Relaxed structures: P63/mmc Zr(0001) on Fm-3m Li3Sb(100)

12 cells of Zr(0001) on 5 of Li3Sb(100), with [11-20] along [001]; the film is strained by +0.8% and −3.0% in the plane and +0.6% along its normal. The learned potential PET-MAD placed the film on the substrate, for up to three pairs of terminations. DFT then relaxed up to 6 Å on each side of the interface, with the rest of the substrate held and the rest of the film rigid, and the same atoms of each slab alone.

The interface (Li105Sb35Zr60), relaxed in r2SCAN+rVV10:
200
Lattice="4.6144 4.6144 0 -13.8431 9.2287 0 0 0 48" pbc="T T F"
Li 0.005 2.277 6.958
Li -9.224 6.891 6.958
Li -4.61 6.891 6.958
Li 0.005 6.891 6.958
Li -9.224 11.506 6.958
Sb -2.305 2.324 8.339
Sb 2.309 2.324 8.339
Sb -6.919 6.938 8.339
Sb -2.305 6.938 8.339
Sb -6.919 11.552 8.339
Li -4.61 4.6 8.647
Li 0.004 4.6 8.647
Li -9.225 9.214 8.647
Li -4.61 9.214 8.647
Li -9.225 13.829 8.647
Li 0.002 2.304 10.033
Li -6.918 4.622 9.995
Li -2.304 4.622 9.995
Li 2.311 4.622 9.995
Li -9.227 6.919 10.033
Li -4.612 6.919 10.033
Li 0.002 6.919 10.033
Li -11.533 9.237 9.995
Li -6.918 9.237 9.995
Li -9.227 11.533 10.033
Li -2.305 2.307 11.615
Li 2.309 2.307 11.615
Sb -4.617 4.614 11.638
Sb -0.002 4.614 11.638
Sb 4.612 4.614 11.638
Li -6.92 6.921 11.615
Li -2.305 6.921 11.615
Sb -9.231 9.229 11.638
Sb -4.617 9.229 11.638
Li -6.92 11.536 11.615
Li 0 2.307 13.223
Li -6.922 4.614 13.223
Li -2.307 4.614 13.223
Li 2.307 4.614 13.223
Li -9.229 6.922 13.223
Li -4.614 6.921 13.223
Li 0 6.921 13.223
Li -11.536 9.229 13.223
Li -6.922 9.229 13.223
Li -9.229 11.536 13.223
Li 0 0 14.855
Sb -2.307 2.307 14.855
Sb 2.307 2.307 14.855
Li -4.614 4.614 14.855
Li 0 4.614 14.855
Sb -6.922 6.921 14.855
Sb -2.307 6.921 14.855
Li -9.229 9.229 14.855
Li -4.614 9.229 14.855
Sb -6.922 11.536 14.855
Li 0 2.307 16.486
Li -6.922 4.614 16.486
Li -2.307 4.614 16.486
Li 2.307 4.614 16.486
Li -9.229 6.922 16.486
Li -4.614 6.921 16.486
Li 0 6.921 16.486
Li -11.536 9.229 16.486
Li -6.922 9.229 16.486
Li -9.229 11.536 16.486
Sb 0 0 18.118
Li -2.307 2.307 18.118
Li 2.307 2.307 18.118
Sb -4.614 4.614 18.118
Sb 0 4.614 18.118
Li -6.922 6.921 18.118
Li -2.307 6.921 18.118
Sb -9.229 9.229 18.118
Sb -4.614 9.229 18.118
Li -6.922 11.536 18.118
Li 0 2.307 19.749
Li -6.922 4.614 19.749
Li -2.307 4.614 19.749
Li 2.307 4.614 19.749
Li -9.229 6.922 19.749
Li -4.614 6.921 19.749
Li 0 6.921 19.749
Li -11.536 9.229 19.749
Li -6.922 9.229 19.749
Li -9.229 11.536 19.749
Li 0 0 21.381
Sb -2.307 2.307 21.381
Sb 2.307 2.307 21.381
Li -4.614 4.614 21.381
Li 0 4.614 21.381
Sb -6.922 6.921 21.381
Sb -2.307 6.921 21.381
Li -9.229 9.229 21.381
Li -4.614 9.229 21.381
Sb -6.922 11.536 21.381
Li 0 2.307 23.012
Li -6.922 4.614 23.012
Li -2.307 4.614 23.012
Li 2.307 4.614 23.012
Li -9.229 6.922 23.012
Li -4.614 6.921 23.012
Li 0 6.921 23.012
Li -11.536 9.229 23.012
Li -6.922 9.229 23.012
Li -9.229 11.536 23.012
Li 2.312 2.31 24.502
Li -6.921 11.549 24.476
Li -2.253 2.2 24.595
Li -7.013 7.058 24.613
Sb -9.259 9.253 24.59
Sb -9.212 13.814 24.58
Sb -4.61 4.612 24.719
Sb 0.059 4.572 24.652
Li -2.288 6.914 24.651
Sb -4.679 9.278 24.654
Li 0.07 2.209 26.213
Li -7.006 4.688 26.236
Li -4.665 7.005 26.235
Li -11.551 9.228 26.189
Li -9.236 11.543 26.226
Li -2.214 4.545 26.254
Li 2.474 4.483 26.329
Li 0.078 6.828 26.262
Li -9.345 7.002 26.28
Li -7.104 9.414 26.317
Sb -2.298 6.954 27.94
Sb -2.002 2.002 28.049
Sb -11.601 11.384 28.041
Li 0.455 4.134 28.053
Sb -7.322 7.369 28.103
Li -9.579 9.137 28.097
Li -13.56 9.409 28.079
Sb -6.915 11.73 28.082
Li -4.57 4.486 28.193
Li -5.245 9.629 28.242
Li -9.273 11.594 28.84
Li -1.978 4.489 28.92
Li -7.262 4.842 28.874
Li 0.137 6.529 28.925
Li -4.797 7.13 28.855
Zr 0.219 2.098 30.526
Zr 2.587 4.314 30.467
Zr -9.577 7.303 30.576
Zr -7.365 9.657 30.551
Zr -10.527 10.356 30.923
Zr -8.013 12.814 30.911
Zr -2.747 2.737 31.042
Zr -6.53 6.608 31.005
Zr -1.169 8.178 31.036
Zr -3.514 5.836 31.054
Zr -0.359 4.997 31.32
Zr -4.28 8.885 31.301
Zr -0.232 0.271 33.234
Zr 1.997 2.586 33.218
Zr -7.965 7.986 33.284
Zr -5.735 10.34 33.366
Zr -8.722 11.015 33.357
Zr -4.039 4.06 33.539
Zr 1.419 5.606 33.54
Zr -1.821 6.469 33.532
Zr -10.985 8.693 33.471
Zr -0.991 3.228 33.553
Zr -7.115 4.908 33.573
Zr -4.886 7.124 33.603
Zr 0.342 1.978 36.071
Zr -2.734 2.748 36.071
Zr 2.649 4.286 36.071
Zr -0.427 5.055 36.071
Zr -3.503 5.824 36.071
Zr -6.58 6.593 36.071
Zr -9.656 7.362 36.071
Zr -1.196 8.131 36.071
Zr -4.272 8.9 36.071
Zr -7.349 9.669 36.071
Zr -10.425 10.438 36.071
Zr -8.118 12.745 36.071
Zr -0.221 0.222 38.69
Zr 2.087 2.529 38.69
Zr -0.99 3.298 38.69
Zr -4.066 4.067 38.69
Zr -7.142 4.836 38.69
Zr 1.317 5.605 38.69
Zr -1.759 6.374 38.69
Zr -4.835 7.143 38.69
Zr -7.911 7.912 38.69
Zr -10.988 8.681 38.69
Zr -5.604 10.219 38.69
Zr -8.68 10.988 38.69
Zr 0.342 1.952 41.129
Zr -2.734 2.721 41.129
Zr 2.649 4.26 41.129
Zr -0.427 5.029 41.129
Zr -3.503 5.798 41.129
Zr -6.58 6.567 41.129
Zr -9.656 7.336 41.129
Zr -1.196 8.105 41.129
Zr -4.272 8.874 41.129
Zr -7.349 9.643 41.129
Zr -10.425 10.412 41.129
Zr -8.118 12.719 41.129

The strained slab of P63/mmc Zr(0001) alone (Zr60), relaxed in r2SCAN+rVV10:
60
Lattice="4.6144 4.6144 0 -13.8431 9.2287 0 0 0 24" pbc="T T F"
Zr 0.287 2.023 6.941
Zr 2.582 4.322 6.94
Zr -0.474 5.083 6.947
Zr -3.564 5.862 6.943
Zr -6.625 6.623 6.947
Zr -9.721 7.402 6.942
Zr -1.249 8.177 6.944
Zr -7.401 9.714 6.943
Zr -8.16 12.777 6.949
Zr -2.787 2.78 6.952
Zr -4.324 8.938 6.953
Zr -10.477 10.472 6.954
Zr -0.281 0.285 9.367
Zr 2.027 2.597 9.377
Zr -1.048 3.362 9.383
Zr -4.122 4.136 9.378
Zr -7.198 4.901 9.383
Zr 1.262 5.672 9.383
Zr -1.813 6.441 9.369
Zr -4.889 7.211 9.382
Zr -7.969 7.976 9.369
Zr -11.044 8.749 9.388
Zr -5.663 10.288 9.379
Zr -8.736 11.053 9.382
Zr 0.295 2.038 12.007
Zr -2.781 2.807 12.007
Zr 2.602 4.345 12.007
Zr -0.474 5.114 12.007
Zr -3.55 5.883 12.007
Zr -6.627 6.653 12.007
Zr -9.703 7.422 12.007
Zr -1.243 8.191 12.007
Zr -4.319 8.96 12.007
Zr -7.396 9.729 12.007
Zr -10.472 10.498 12.007
Zr -8.165 12.805 12.007
Zr -0.268 0.281 14.627
Zr 2.039 2.588 14.627
Zr -1.037 3.357 14.627
Zr -4.113 4.127 14.627
Zr -7.189 4.896 14.627
Zr 1.27 5.665 14.627
Zr -1.806 6.434 14.627
Zr -4.882 7.203 14.627
Zr -7.958 7.972 14.627
Zr -11.034 8.741 14.627
Zr -5.651 10.279 14.627
Zr -8.727 11.048 14.627
Zr 0.295 2.012 17.065
Zr -2.781 2.781 17.065
Zr 2.602 4.319 17.065
Zr -0.474 5.088 17.065
Zr -3.55 5.857 17.065
Zr -6.627 6.626 17.065
Zr -9.703 7.396 17.065
Zr -1.243 8.165 17.065
Zr -4.319 8.934 17.065
Zr -7.396 9.703 17.065
Zr -10.472 10.472 17.065
Zr -8.165 12.779 17.065
